Relaxed structures from a DFT study of interstitial C at the coincidence interface of Al3Sc(111) with N-terminated TiN(111)

They can include metastable forms and reference structures, such as a clean host or a free molecule. Learned potentials proposed many of the starting structures, and made any amorphous part.

A periodic cell (Al54CN48Sc18Ti36), relaxed in r2SCAN with the first 36 atoms held:
157
Lattice="8.6688 5.0049 0 -8.6688 5.0049 0 2.8896 -1.6683 21.8474" pbc="T T T"
Ti 1.438 -0.829 17.757
Ti -2.889 1.67 17.79
Ti -0.014 1.67 17.79
Ti 2.89 1.67 17.79
Ti 5.765 1.67 17.79
Ti -4.341 4.185 17.79
Ti -1.451 4.177 17.757
Ti 1.438 4.185 17.79
Ti 4.328 4.176 17.757
Ti 7.218 4.185 17.79
Ti 0.001 6.675 17.79
Ti 2.876 6.675 17.79
N 0.024 -0.012 19.089
N 2.853 -0.012 19.089
N -1.451 2.543 19.089
N 4.328 2.543 19.089
N -2.866 4.993 19.089
N -0.037 4.993 19.089
N 2.913 4.993 19.089
N 5.742 4.993 19.089
N 1.438 7.548 19.089
N -4.341 2.508 19.23
N 1.438 2.508 19.23
N 7.218 2.508 19.23
Al 1.438 0.788 20.223
Al -5.83 3.368 20.223
Al -2.852 3.368 20.223
Al -0.051 3.368 20.223
Al 2.928 3.368 20.223
Al 5.728 3.368 20.223
Al 8.707 3.368 20.223
Al -1.451 5.793 20.223
Al 4.328 5.793 20.223
Sc -1.451 0.84 20.412
Sc 4.328 0.84 20.412
Sc 1.438 5.845 20.412
Al 1.436 0.806 0.827
Al -2.885 3.327 0.835
Al -0.017 3.325 0.833
Al 2.892 3.325 0.832
Al 5.762 3.326 0.83
Sc -4.341 5.822 0.814
Al -1.449 5.81 0.826
Sc 1.44 5.821 0.818
Al 4.327 5.814 0.827
Sc 7.215 5.821 0.817
Al 0.003 8.33 0.835
Al 2.872 8.332 0.834
Al -0.016 1.631 3.196
Al 2.88 1.631 3.188
Al -4.341 4.136 3.187
Sc -1.439 4.137 3.176
Al 1.443 4.143 3.2
Sc 4.328 4.141 3.168
Al 7.212 4.143 3.201
Al -2.892 6.636 3.187
Al 0.004 6.636 3.199
Al 2.877 6.64 3.199
Al 5.779 6.639 3.2
Sc 1.425 9.143 3.176
Al 4.329 2.438 5.497
Al -5.807 4.942 5.509
Al -2.874 4.942 5.507
Al 2.901 4.957 5.549
Al 5.754 4.956 5.55
Al -1.448 2.442 5.55
Sc 1.44 2.45 5.57
Al 0.017 4.957 5.557
Al 8.639 4.956 5.557
Al 1.436 7.449 5.55
Sc -1.454 7.455 5.57
Sc 4.328 7.474 5.575
Sc -4.339 5.658 7.821
Al 1.417 0.793 7.917
Al -2.874 3.253 7.915
Al 2.892 3.262 7.903
Al 5.761 3.263 7.902
Al -1.43 5.799 7.918
Sc 1.46 5.77 7.949
Al 4.328 5.822 7.909
Sc 7.196 5.768 7.949
Al 2.863 8.259 7.918
Al 0.011 3.274 7.956
Al -0.025 8.278 7.954
C 4.326 2.405 9.063
Sc -7.213 4.194 10.189
Sc -1.472 4.193 10.19
Sc 4.326 4.225 10.246
Al -2.831 1.646 10.403
Al -0.026 1.67 10.376
Al 2.935 1.691 10.413
Al -4.342 4.141 10.405
Al 1.409 4.262 10.412
Al 7.245 4.262 10.413
Al -2.949 6.696 10.411
Al 0.013 6.675 10.377
Al 2.816 6.651 10.402
N 1.455 2.538 11.378
N 7.2 2.538 11.376
N 4.327 7.492 11.397
N -0.021 0.045 11.531
N 2.942 0.05 11.492
N -1.445 2.484 11.525
N -2.956 5.055 11.493
N 0.007 5.051 11.53
N 1.43 7.489 11.525
N 4.328 2.5 11.647
N 2.839 5.044 11.559
N 5.816 5.044 11.557
Ti 1.447 0.841 12.825
Ti -5.798 3.358 12.825
Ti -2.884 3.359 12.825
Ti -0.018 3.358 12.829
Ti 2.885 3.359 12.849
Ti 5.769 3.357 12.85
Ti 8.673 3.359 12.829
Ti -1.462 5.846 12.825
Ti 4.327 5.851 12.849
Ti 4.327 0.829 12.87
Ti -1.44 0.858 12.869
Ti 1.425 5.863 12.869
N 1.439 -0.82 14.052
N -2.898 1.688 14.069
N 0.006 1.689 14.067
N 2.876 1.683 14.073
N 5.778 1.683 14.073
N -4.342 4.17 14.07
N -1.453 4.185 14.052
N 1.433 4.181 14.071
N 4.327 4.188 14.064
N 7.221 4.181 14.07
N -0.02 6.694 14.067
N 2.883 6.693 14.068
Ti -0.005 0.012 15.305
Ti 2.883 0.011 15.316
Ti -4.341 2.516 15.31
Ti -1.452 2.514 15.311
Ti 1.433 2.515 15.319
Ti 4.328 2.514 15.311
Ti 7.223 2.515 15.319
Ti -2.897 5.017 15.315
Ti -0.008 5.017 15.305
Ti 2.88 5.018 15.32
Ti 5.776 5.018 15.321
Ti 1.439 7.52 15.311
N -1.448 0.844 16.57
N 4.328 0.843 16.571
N 1.439 0.85 16.556
N -5.78 3.341 16.556
N -2.902 3.342 16.555
N -0.003 3.344 16.555
N 2.877 3.342 16.558
N 5.779 3.341 16.558
N 8.659 3.344 16.555
N 1.435 5.849 16.57
N -1.451 5.855 16.556
N 4.328 5.856 16.556

A periodic cell (Al54CN48Sc18Ti36), relaxed in r2SCAN with the first 36 atoms held:
157
Lattice="8.6688 5.0049 0 -8.6688 5.0049 0 2.8896 -1.6683 21.8474" pbc="T T T"
Ti 1.438 -0.829 17.757
Ti -2.889 1.67 17.79
Ti -0.014 1.67 17.79
Ti 2.89 1.67 17.79
Ti 5.765 1.67 17.79
Ti -4.341 4.185 17.79
Ti -1.451 4.177 17.757
Ti 1.438 4.185 17.79
Ti 4.328 4.176 17.757
Ti 7.218 4.185 17.79
Ti 0.001 6.675 17.79
Ti 2.876 6.675 17.79
N 0.024 -0.012 19.089
N 2.853 -0.012 19.089
N -1.451 2.543 19.089
N 4.328 2.543 19.089
N -2.866 4.993 19.089
N -0.037 4.993 19.089
N 2.913 4.993 19.089
N 5.742 4.993 19.089
N 1.438 7.548 19.089
N -4.341 2.508 19.23
N 1.438 2.508 19.23
N 7.218 2.508 19.23
Al 1.438 0.788 20.223
Al -5.83 3.368 20.223
Al -2.852 3.368 20.223
Al -0.051 3.368 20.223
Al 2.928 3.368 20.223
Al 5.728 3.368 20.223
Al 8.707 3.368 20.223
Al -1.451 5.793 20.223
Al 4.328 5.793 20.223
Sc -1.451 0.84 20.412
Sc 4.328 0.84 20.412
Sc 1.438 5.845 20.412
Al 1.388 0.8 0.82
Al -2.926 3.322 0.835
Al -0.068 3.323 0.815
Al 2.852 3.325 0.835
Al 5.711 3.315 0.82
Sc -4.391 5.812 0.815
Al -1.5 5.811 0.827
Sc 1.389 5.815 0.813
Al 4.278 5.807 0.827
Sc 7.166 5.813 0.806
Al -0.038 8.326 0.829
Al 2.824 8.32 0.818
Al -0.095 1.627 3.156
Al 2.813 1.617 3.18
Al -4.41 4.116 3.176
Sc -1.528 4.134 3.174
Al 1.36 4.132 3.171
Sc 4.245 4.117 3.179
Al 7.124 4.104 3.159
Al -2.985 6.621 3.201
Al -0.078 6.626 3.195
Al 2.8 6.621 3.194
Al 5.704 6.621 3.184
Sc 1.361 9.128 3.156
Al 8.473 4.95 5.423
Al -1.561 2.452 5.532
Sc 1.31 2.458 5.482
Al -5.85 4.941 5.492
Al 2.766 4.943 5.54
Al 5.657 4.93 5.53
Al -0.098 4.962 5.536
Al 1.341 7.447 5.544
Sc 4.249 7.435 5.54
Al 4.194 2.433 5.599
Al -3.012 4.952 5.562
Sc -1.561 7.448 5.562
Al 1.217 0.539 7.545
Al -0.137 3.237 7.879
Al 5.644 3.211 7.931
Al -2.996 3.271 7.932
Sc 1.352 5.7 7.941
Sc 7.043 5.734 7.884
Al -1.559 5.777 7.909
Al 4.216 5.772 7.883
Al 2.806 8.171 7.866
Sc -4.537 5.711 7.989
Al -0.128 8.219 7.95
Al 2.587 3.078 8.11
C 1.972 1.292 9.101
Sc -7.177 4.284 10.104
Sc -1.427 4.158 10.204
Sc 4.348 4.201 10.232
Al 0.131 1.716 10.293
Al -2.807 1.663 10.405
Al -4.309 4.209 10.445
Al 1.446 4.241 10.447
Al 7.257 4.247 10.386
Al -2.912 6.648 10.386
Al 0.057 6.678 10.394
Al 2.832 6.674 10.39
Al 2.955 1.664 10.632
N -4.322 2.503 11.384
N 7.235 2.526 11.379
N 0.005 0.072 11.476
N -1.418 2.481 11.529
N 1.464 2.57 11.535
N -2.903 5.04 11.549
N 5.831 5.044 11.531
N 0.034 5.051 11.547
N 2.873 5.055 11.545
N 1.462 7.511 11.504
N 2.955 0.012 11.594
N 4.366 2.493 11.551
Ti -1.42 0.862 12.84
Ti -5.78 3.356 12.836
Ti -2.863 3.353 12.836
Ti -0.008 3.362 12.843
Ti 5.798 3.361 12.834
Ti 8.695 3.37 12.806
Ti -1.431 5.853 12.832
Ti 4.35 5.855 12.835
Ti 1.438 0.835 12.855
Ti 4.369 0.855 12.907
Ti 2.912 3.385 12.877
Ti 1.456 5.856 12.871
N 1.451 -0.822 14.058
N -2.883 1.688 14.067
N 0.01 1.689 14.074
N 2.893 1.688 14.082
N 5.801 1.694 14.081
N -4.327 4.174 14.074
N -1.443 4.192 14.062
N 1.448 4.186 14.082
N 4.353 4.192 14.066
N 7.241 4.185 14.061
N 0.003 6.701 14.061
N 2.904 6.692 14.068
Ti 0.005 0.011 15.316
Ti 2.892 0.011 15.32
Ti -4.331 2.515 15.322
Ti -1.44 2.513 15.315
Ti 1.45 2.519 15.316
Ti 4.343 2.519 15.329
Ti 7.228 2.517 15.309
Ti -2.882 5.018 15.317
Ti 0.003 5.021 15.321
Ti 2.897 5.026 15.324
Ti 5.785 5.019 15.302
Ti 1.448 7.526 15.306
N -1.445 0.842 16.57
N 4.333 0.843 16.573
N 1.443 0.853 16.558
N -5.775 3.341 16.559
N -2.896 3.343 16.557
N 0.004 3.343 16.559
N 2.883 3.345 16.561
N 5.789 3.347 16.559
N 8.662 3.342 16.556
N -1.446 5.859 16.559
N 1.443 5.853 16.572
N 4.339 5.856 16.559

A periodic cell (Al54CN48Sc18Ti36), relaxed in r2SCAN with the first 36 atoms held:
157
Lattice="8.6688 5.0049 0 -8.6688 5.0049 0 2.8896 -1.6683 21.8474" pbc="T T T"
Ti 1.438 -0.829 17.757
Ti -2.889 1.67 17.79
Ti -0.014 1.67 17.79
Ti 2.89 1.67 17.79
Ti 5.765 1.67 17.79
Ti -4.341 4.185 17.79
Ti -1.451 4.177 17.757
Ti 1.438 4.185 17.79
Ti 4.328 4.176 17.757
Ti 7.218 4.185 17.79
Ti 0.001 6.675 17.79
Ti 2.876 6.675 17.79
N 0.024 -0.012 19.089
N 2.853 -0.012 19.089
N -1.451 2.543 19.089
N 4.328 2.543 19.089
N -2.866 4.993 19.089
N -0.037 4.993 19.089
N 2.913 4.993 19.089
N 5.742 4.993 19.089
N 1.438 7.548 19.089
N -4.341 2.508 19.23
N 1.438 2.508 19.23
N 7.218 2.508 19.23
Al 1.438 0.788 20.223
Al -5.83 3.368 20.223
Al -2.852 3.368 20.223
Al -0.051 3.368 20.223
Al 2.928 3.368 20.223
Al 5.728 3.368 20.223
Al 8.707 3.368 20.223
Al -1.451 5.793 20.223
Al 4.328 5.793 20.223
Sc -1.451 0.84 20.412
Sc 4.328 0.84 20.412
Sc 1.438 5.845 20.412
Sc -1.458 0.898 0.815
Al 1.436 0.875 0.834
Al -5.798 3.403 0.825
Al -2.893 3.407 0.819
Al -0.018 3.405 0.819
Al 2.893 3.405 0.817
Al 5.765 3.401 0.827
Sc -4.345 5.9 0.813
Al -1.458 5.883 0.828
Sc 1.432 5.904 0.806
Al 4.321 5.879 0.833
Al -0.002 8.413 0.824
Al -2.917 1.761 3.175
Al -0.022 1.76 3.179
Al 2.883 1.761 3.171
Sc -7.242 4.277 3.18
Al -4.354 4.278 3.196
Sc -1.461 4.266 3.156
Al 1.438 4.273 3.156
Sc 4.327 4.261 3.173
Al 7.21 4.281 3.202
Al -2.909 6.764 3.194
Al -0.026 6.797 3.158
Al 2.864 6.767 3.183
Al 0.034 5.204 5.423
Sc -4.373 2.617 5.541
Al -1.483 2.596 5.492
Sc 1.456 2.643 5.482
Al 4.33 2.611 5.536
Al -5.789 5.146 5.54
Al -2.91 5.128 5.544
Al 2.888 5.131 5.532
Al 1.422 7.656 5.53
Al -0.008 0.16 5.601
Al 5.777 5.138 5.562
Sc -1.456 7.641 5.563
Al -0.165 3.686 7.545
Al -5.795 3.476 7.884
Al -3.012 3.496 7.864
Al 2.857 3.509 7.878
Al 5.764 3.471 7.91
Sc -4.424 5.993 7.941
Al -1.504 6.016 7.95
Al 4.314 5.969 7.933
Sc 1.428 6.051 7.883
Al -0.059 8.525 7.929
Sc -1.473 1.074 7.99
Al 1.354 1.233 8.114
C 0.12 2.665 9.103
Sc -1.389 4.081 10.106
Sc 4.295 4.17 10.204
Sc 1.447 9.157 10.232
Al 1.401 4.041 10.294
Al 2.931 1.639 10.448
Al -4.324 4.227 10.393
Al 7.195 4.212 10.388
Al -2.931 6.63 10.395
Al 0.032 6.614 10.387
Al 2.827 6.613 10.403
Al 5.782 6.638 10.445
Al -0.054 1.619 10.629
N 7.221 2.491 11.379
N 4.312 7.506 11.385
N 2.924 -0.003 11.545
N 1.475 2.461 11.536
N 4.339 2.459 11.547
N -2.913 4.997 11.504
N 0.042 4.973 11.474
N 2.84 5.002 11.53
N 5.8 5.006 11.549
N 1.434 7.451 11.531
N -1.484 2.448 11.594
N 8.627 4.99 11.554
Ti -2.888 3.334 12.834
Ti 2.899 3.335 12.842
Ti 5.768 3.323 12.833
Ti 8.667 3.315 12.832
Ti -1.445 5.805 12.807
Ti 1.44 5.809 12.84
Ti 4.318 5.815 12.837
Ti 2.88 8.325 12.834
Ti 1.46 0.797 12.877
Ti 4.327 0.821 12.871
Ti -0.013 3.347 12.855
Ti 7.208 5.805 12.907
N -0.001 1.661 14.082
N 2.885 1.663 14.082
N 5.785 1.657 14.062
N 7.219 4.144 14.081
N 10.107 4.149 14.067
N -4.342 4.154 14.069
N -1.454 4.164 14.058
N 1.441 4.156 14.075
N 4.335 4.163 14.062
N -0.013 6.656 14.06
N 2.886 6.662 14.068
N 5.762 6.67 14.074
Ti 2.889 -0.012 15.323
Ti -1.453 2.499 15.32
Ti 1.441 2.494 15.317
Ti 4.33 2.495 15.321
Ti 7.218 2.497 15.308
Ti -2.891 4.998 15.305
Ti -0.008 5.001 15.317
Ti 2.882 5.001 15.317
Ti 5.771 4.997 15.319
Ti 8.662 4.994 15.329
Ti 1.438 7.5 15.302
Ti 4.328 7.503 15.322
N 1.44 0.84 16.56
N 4.332 0.832 16.571
N -2.903 3.336 16.559
N 0.001 3.333 16.558
N 2.879 3.334 16.559
N 5.781 3.332 16.559
N 8.658 3.327 16.558
N -1.452 5.847 16.555
N 1.438 5.84 16.571
N 4.328 5.846 16.557
N 7.218 5.84 16.574
N 2.887 8.334 16.559

A periodic cell (Al54CN48Sc18Ti36), relaxed in r2SCAN with the first 36 atoms held:
157
Lattice="8.6688 5.0049 0 -8.6688 5.0049 0 2.8896 -1.6683 21.8474" pbc="T T T"
Ti 1.438 -0.829 17.757
Ti -2.889 1.67 17.79
Ti -0.014 1.67 17.79
Ti 2.89 1.67 17.79
Ti 5.765 1.67 17.79
Ti -4.341 4.185 17.79
Ti -1.451 4.177 17.757
Ti 1.438 4.185 17.79
Ti 4.328 4.176 17.757
Ti 7.218 4.185 17.79
Ti 0.001 6.675 17.79
Ti 2.876 6.675 17.79
N 0.024 -0.012 19.089
N 2.853 -0.012 19.089
N -1.451 2.543 19.089
N 4.328 2.543 19.089
N -2.866 4.993 19.089
N -0.037 4.993 19.089
N 2.913 4.993 19.089
N 5.742 4.993 19.089
N 1.438 7.548 19.089
N -4.341 2.508 19.23
N 1.438 2.508 19.23
N 7.218 2.508 19.23
Al 1.438 0.788 20.223
Al -5.83 3.368 20.223
Al -2.852 3.368 20.223
Al -0.051 3.368 20.223
Al 2.928 3.368 20.223
Al 5.728 3.368 20.223
Al 8.707 3.368 20.223
Al -1.451 5.793 20.223
Al 4.328 5.793 20.223
Sc -1.451 0.84 20.412
Sc 4.328 0.84 20.412
Sc 1.438 5.845 20.412
Sc -1.424 0.829 0.811
Al 1.465 0.818 0.83
Al -5.766 3.337 0.843
Al -2.859 3.336 0.833
Al 0.006 3.337 0.843
Al 2.916 3.334 0.83
Al 5.788 3.332 0.842
Sc -4.316 5.831 0.823
Al -1.426 5.821 0.833
Sc 1.464 5.831 0.812
Al 4.353 5.816 0.828
Al 0.033 8.345 0.827
Al 0.026 1.659 3.198
Al 2.92 1.655 3.207
Sc 4.364 4.141 3.181
Sc -7.179 4.165 3.18
Al -4.297 4.158 3.211
Sc -1.424 4.164 3.209
Al 1.47 4.163 3.198
Al 7.261 4.178 3.189
Al 2.908 6.644 3.188
Al -2.856 6.655 3.21
Al 0.034 6.671 3.173
Al 5.802 6.652 3.174
Al 0.059 0 5.539
Al -1.426 2.412 5.508
Al 0.095 5.047 5.512
Al 2.924 4.966 5.539
Al 5.827 4.981 5.524
Sc 4.342 7.436 5.542
Sc -1.373 7.549 5.541
Al 1.496 7.49 5.526
Al 4.402 2.436 5.574
Sc 1.459 2.503 5.585
Al -5.682 4.99 5.575
Al -2.662 4.885 5.763
Al -0.248 3.485 7.768
C -2.147 4.575 7.767
Al 1.502 0.871 7.94
Al 2.892 3.273 7.941
Al 5.771 3.358 7.909
Al 4.321 5.713 7.865
Sc 1.516 5.84 7.936
Sc 7.264 5.79 7.933
Al 0.103 8.425 7.866
Al 2.866 8.351 7.908
Sc -4.158 5.743 7.981
Al -3.157 3.009 8.094
Al -1.285 6.231 8.081
Sc -1.556 4.239 10.076
Sc -7.25 4.196 10.22
Sc 4.302 4.189 10.219
Al -2.86 1.671 10.43
Al -0.077 1.682 10.378
Al 2.912 1.661 10.383
Al 1.399 4.24 10.379
Al 7.208 4.247 10.406
Al 0.017 6.652 10.427
Al 2.821 6.657 10.404
Al -4.358 4.204 10.455
Al -2.926 6.685 10.453
N 1.419 2.524 11.368
N 7.215 2.543 11.439
N 4.3 7.505 11.441
N -0.048 0.04 11.535
N 2.906 0.038 11.521
N -1.464 2.5 11.519
N 4.315 2.479 11.523
N -0.002 5.032 11.519
N 2.837 5.034 11.536
N 5.789 5.045 11.535
N 1.421 7.488 11.535
N -2.938 5.037 11.563
Ti 1.423 0.845 12.829
Ti -2.889 3.355 12.835
Ti -0.033 3.36 12.806
Ti 2.874 3.356 12.828
Ti 5.756 3.361 12.84
Ti 8.66 3.36 12.842
Ti -1.458 5.835 12.834
Ti 4.311 5.842 12.843
Ti 2.86 8.356 12.84
Ti 4.312 0.851 12.871
Ti 7.209 5.846 12.866
Ti 1.435 5.855 12.865
N 1.43 -0.818 14.057
N -2.909 1.684 14.068
N -0.011 1.689 14.06
N 2.867 1.685 14.068
N 5.771 1.683 14.069
N -4.348 4.176 14.069
N -1.458 4.182 14.052
N 1.425 4.175 14.06
N 4.316 4.18 14.058
N 7.209 4.178 14.073
N -0.02 6.688 14.068
N 2.878 6.688 14.073
Ti -0.011 0.012 15.312
Ti 2.875 0.011 15.312
Ti -4.351 2.513 15.313
Ti -1.454 2.515 15.309
Ti 1.434 2.512 15.307
Ti 4.321 2.514 15.312
Ti 7.21 2.517 15.314
Ti -2.901 5.015 15.314
Ti -0.013 5.013 15.309
Ti 2.876 5.013 15.313
Ti 5.766 5.018 15.317
Ti 1.431 7.518 15.316
N -1.453 0.844 16.569
N 4.325 0.842 16.57
N 1.435 0.851 16.556
N -5.783 3.343 16.557
N -2.905 3.34 16.555
N -0.002 3.341 16.555
N 2.873 3.341 16.556
N 5.775 3.342 16.557
N 8.653 3.343 16.557
N 1.434 5.847 16.569
N -1.453 5.855 16.554
N 4.324 5.854 16.558

A slab (Al54CN48Sc18Ti36), relaxed in r2SCAN with the first 36 atoms held:
157
Lattice="8.6688 5.0049 0 -8.6688 5.0049 0 0 0 33.49" pbc="T T F"
Ti -2.889 1.67 12.505
Ti -0.014 1.67 12.505
Ti 2.89 1.67 12.505
Ti -7.231 4.176 12.472
Ti -4.341 4.185 12.505
Ti -1.452 4.176 12.472
Ti 1.438 4.185 12.505
Ti 4.328 4.176 12.472
Ti 7.217 4.185 12.505
Ti -2.904 6.675 12.505
Ti 0.001 6.675 12.505
Ti 2.876 6.675 12.505
N -1.452 2.543 13.804
N 4.328 2.543 13.804
N -8.645 4.993 13.804
N -5.816 4.993 13.804
N -2.866 4.993 13.804
N -0.037 4.993 13.804
N 2.913 4.993 13.804
N 5.742 4.993 13.804
N 1.438 7.548 13.804
N -4.341 2.508 13.945
N 1.438 2.508 13.945
N -1.451 7.513 13.945
Al -5.83 3.368 14.939
Al -2.852 3.368 14.939
Al -0.051 3.368 14.939
Al 2.928 3.368 14.939
Al 5.728 3.368 14.939
Al -7.231 5.793 14.939
Al -1.451 5.793 14.939
Al 4.328 5.793 14.939
Al 0.038 8.373 14.939
Sc -1.452 0.84 15.127
Sc -4.341 5.845 15.127
Sc 1.438 5.845 15.127
C -1.451 4.177 6.181
N -1.451 2.81 6.391
N -2.635 4.86 6.39
N -0.268 4.86 6.391
N -0.019 0.048 6.484
N -5.743 5 6.484
N 2.84 5 6.483
N 5.785 5.054 6.484
N -4.31 7.481 6.484
N 1.407 7.482 6.484
N -4.321 2.52 6.57
N 1.418 2.52 6.569
N -1.451 7.49 6.57
Ti -1.452 0.906 7.26
Ti -4.284 5.812 7.26
Ti 1.381 5.811 7.26
Ti 2.921 3.315 7.355
Ti 5.778 3.388 7.355
Ti -7.188 5.826 7.355
Ti 4.285 5.826 7.355
Ti 2.846 8.32 7.355
Ti -0.011 8.393 7.355
Ti -3.016 3.273 7.63
Ti 0.113 3.273 7.63
Ti -1.451 5.983 7.63
N -2.885 1.671 8.832
N -0.018 1.671 8.833
N -7.231 4.176 8.818
N -4.338 4.188 8.833
N 1.435 4.188 8.833
N 4.328 4.176 8.817
N 7.217 4.208 8.816
N -5.759 6.664 8.815
N -2.905 6.67 8.833
N 0.002 6.671 8.833
N 2.856 6.663 8.815
N -1.452 4.177 8.931
Ti -0.006 0.028 10.03
Ti -5.767 4.998 10.03
Ti 2.864 4.998 10.03
Ti 5.772 5.033 10.03
Ti -4.322 7.501 10.029
Ti 1.418 7.501 10.03
Ti -1.452 2.508 10.111
Ti 1.469 2.489 10.071
Ti -2.895 5.01 10.112
Ti -0.007 5.009 10.112
Ti -1.451 7.548 10.072
Ti 4.297 7.495 10.071
N 1.445 0.835 11.283
N -2.916 3.33 11.293
N 0.014 3.33 11.293
N 2.89 3.338 11.283
N 5.772 3.35 11.282
N -4.349 5.849 11.296
N 1.447 5.849 11.296
N 4.321 5.84 11.283
N 7.217 5.835 11.296
N -1.451 5.868 11.293
N 2.876 8.343 11.283
N -0.006 8.355 11.283
Al -2.906 1.682 17.403
Al 0.004 1.682 17.4
Al 2.875 1.68 17.404
Sc -7.23 4.177 17.385
Al -4.341 4.164 17.4
Sc -1.451 4.177 17.385
Al 1.438 4.164 17.4
Sc 4.328 4.177 17.385
Al -2.886 6.686 17.401
Al -0.016 6.686 17.403
Al 2.892 6.686 17.402
Al -1.451 9.171 17.401
Sc -4.342 2.51 19.749
Sc 1.438 2.51 19.749
Sc -1.452 7.516 19.749
Al -0.005 0.007 19.774
Al -1.452 2.514 19.775
Al 4.327 2.514 19.776
Al -5.789 5.011 19.775
Al -2.895 5.011 19.774
Al -0.01 5.011 19.775
Al 2.884 5.011 19.774
Al 5.77 5.011 19.775
Al 1.438 7.519 19.776
Sc -1.454 0.845 22.137
Al 1.436 0.842 22.135
Al -5.789 3.348 22.133
Al -2.896 3.348 22.132
Al -0.01 3.348 22.133
Al 2.883 3.348 22.132
Al 5.769 3.348 22.133
Sc -4.343 5.85 22.137
Al -1.453 5.847 22.135
Sc 1.436 5.85 22.137
Al 4.326 5.847 22.135
Al -0.006 8.353 22.132
Al -2.877 1.668 24.537
Al -0.036 1.667 24.537
Sc -7.236 4.184 24.475
Al -4.346 4.214 24.532
Sc -1.457 4.184 24.476
Al 1.433 4.214 24.532
Sc 4.323 4.184 24.475
Al 7.213 4.214 24.532
Al -5.766 6.672 24.537
Al -2.926 6.672 24.537
Al 0.013 6.673 24.537
Al 2.853 6.672 24.537
Sc -4.348 2.524 26.819
Sc 1.431 2.524 26.819
Sc -1.459 7.529 26.819
Al -0.04 0.036 26.984
Al -1.458 2.493 26.992
Al -5.768 5.041 26.991
Al -2.929 5.041 26.985
Al 0.011 5.041 26.991
Al 2.85 5.041 26.984
Al 5.79 5.041 26.991
Al -4.348 7.498 26.991
Al 1.431 7.498 26.991

A slab (Al54CN48Sc18Ti36), relaxed in r2SCAN with the first 36 atoms held:
157
Lattice="8.6688 5.0049 0 -8.6688 5.0049 0 0 0 33.49" pbc="T T F"
Ti -2.889 1.67 12.505
Ti -0.014 1.67 12.505
Ti 2.89 1.67 12.505
Ti -7.231 4.176 12.472
Ti -4.341 4.185 12.505
Ti -1.452 4.176 12.472
Ti 1.438 4.185 12.505
Ti 4.328 4.176 12.472
Ti 7.217 4.185 12.505
Ti -2.904 6.675 12.505
Ti 0.001 6.675 12.505
Ti 2.876 6.675 12.505
N -1.452 2.543 13.804
N 4.328 2.543 13.804
N -8.645 4.993 13.804
N -5.816 4.993 13.804
N -2.866 4.993 13.804
N -0.037 4.993 13.804
N 2.913 4.993 13.804
N 5.742 4.993 13.804
N 1.438 7.548 13.804
N -4.341 2.508 13.945
N 1.438 2.508 13.945
N -1.451 7.513 13.945
Al -5.83 3.368 14.939
Al -2.852 3.368 14.939
Al -0.051 3.368 14.939
Al 2.928 3.368 14.939
Al 5.728 3.368 14.939
Al -7.231 5.793 14.939
Al -1.451 5.793 14.939
Al 4.328 5.793 14.939
Al 0.038 8.373 14.939
Sc -1.452 0.84 15.127
Sc -4.341 5.845 15.127
Sc 1.438 5.845 15.127
C -1.451 4.909 5.943
N -2.665 4.974 6.196
N -0.238 4.974 6.197
N -4.302 2.517 6.523
N 1.398 2.517 6.523
N -5.736 5.007 6.492
N 2.833 5.007 6.492
N 5.76 4.997 6.494
N -4.346 7.482 6.501
N 1.443 7.482 6.502
N 0.006 10.002 6.495
N -1.452 2.485 6.564
N -1.452 7.465 6.625
Ti -7.214 5.82 7.34
Ti 4.311 5.819 7.34
Ti 2.869 3.329 7.355
Ti 5.753 3.357 7.367
Ti 7.217 5.794 7.361
Ti -4.356 5.861 7.353
Ti 1.453 5.861 7.353
Ti 2.897 8.334 7.356
Ti 0.013 8.361 7.367
Ti -2.899 3.23 7.48
Ti -0.004 3.23 7.48
Ti -1.451 5.993 7.766
N 0.001 1.67 8.829
N -7.227 4.173 8.833
N -4.318 4.176 8.82
N -1.452 4.185 8.849
N 1.415 4.176 8.819
N 4.324 4.173 8.832
N -5.761 6.661 8.803
N 2.857 6.66 8.803
N 5.765 6.675 8.828
N 7.217 4.186 8.86
N -2.914 6.676 8.86
N 0.011 6.676 8.86
Ti -0.004 0.022 10.039
Ti -5.78 4.993 10.043
Ti 2.877 4.994 10.042
Ti 5.769 5.027 10.039
Ti -4.319 7.497 10.034
Ti 1.416 7.497 10.034
Ti -1.452 2.515 10.081
Ti 1.469 2.494 10.051
Ti -2.911 4.981 10.101
Ti 0.009 4.981 10.101
Ti -1.451 7.536 10.103
Ti 4.297 7.499 10.051
N 1.442 0.84 11.274
N -2.915 3.322 11.29
N 0.012 3.322 11.29
N 2.889 3.333 11.279
N 5.772 3.351 11.294
N -4.347 5.844 11.297
N -1.452 5.849 11.291
N 1.445 5.844 11.297
N 4.323 5.845 11.274
N 7.218 5.841 11.294
N 2.877 8.338 11.278
N -0.006 8.356 11.295
Al -2.905 1.682 17.403
Al 0.003 1.682 17.401
Al 2.876 1.682 17.404
Sc -7.23 4.178 17.385
Al -4.341 4.165 17.4
Sc -1.451 4.177 17.385
Al 1.438 4.165 17.4
Sc 4.328 4.178 17.385
Al -2.886 6.687 17.401
Al -0.016 6.687 17.403
Al 2.892 6.687 17.402
Al -1.451 9.171 17.4
Sc -4.342 2.511 19.749
Sc 1.438 2.511 19.749
Sc -1.452 7.516 19.749
Al -0.005 0.007 19.773
Al -1.452 2.515 19.775
Al 4.328 2.514 19.775
Al -5.788 5.011 19.775
Al -2.895 5.012 19.774
Al -0.009 5.012 19.775
Al 2.884 5.012 19.774
Al 5.77 5.012 19.775
Al 1.438 7.519 19.775
Sc -1.453 0.846 22.136
Al 1.436 0.843 22.135
Al -5.789 3.348 22.133
Al -2.895 3.349 22.132
Al -0.01 3.348 22.133
Al 2.883 3.349 22.132
Al 5.769 3.348 22.133
Al -1.453 5.848 22.135
Al 4.326 5.848 22.135
Sc -4.343 5.851 22.137
Sc 1.436 5.851 22.137
Al -0.006 8.353 22.132
Al -2.876 1.668 24.537
Al -0.036 1.668 24.537
Sc -7.236 4.185 24.475
Al -4.346 4.215 24.532
Sc -1.457 4.185 24.476
Al 1.434 4.215 24.532
Sc 4.323 4.185 24.475
Al 7.213 4.215 24.532
Al -5.766 6.673 24.537
Al -2.926 6.673 24.537
Al 0.013 6.673 24.537
Al 2.853 6.673 24.537
Sc -4.348 2.524 26.819
Sc 1.431 2.524 26.819
Sc -1.459 7.529 26.819
Al -0.039 0.037 26.984
Al -1.458 2.494 26.991
Al -5.768 5.041 26.991
Al -2.929 5.042 26.985
Al 0.011 5.041 26.991
Al 2.85 5.042 26.984
Al 5.79 5.041 26.99
Al -4.348 7.499 26.991
Al 1.431 7.499 26.991
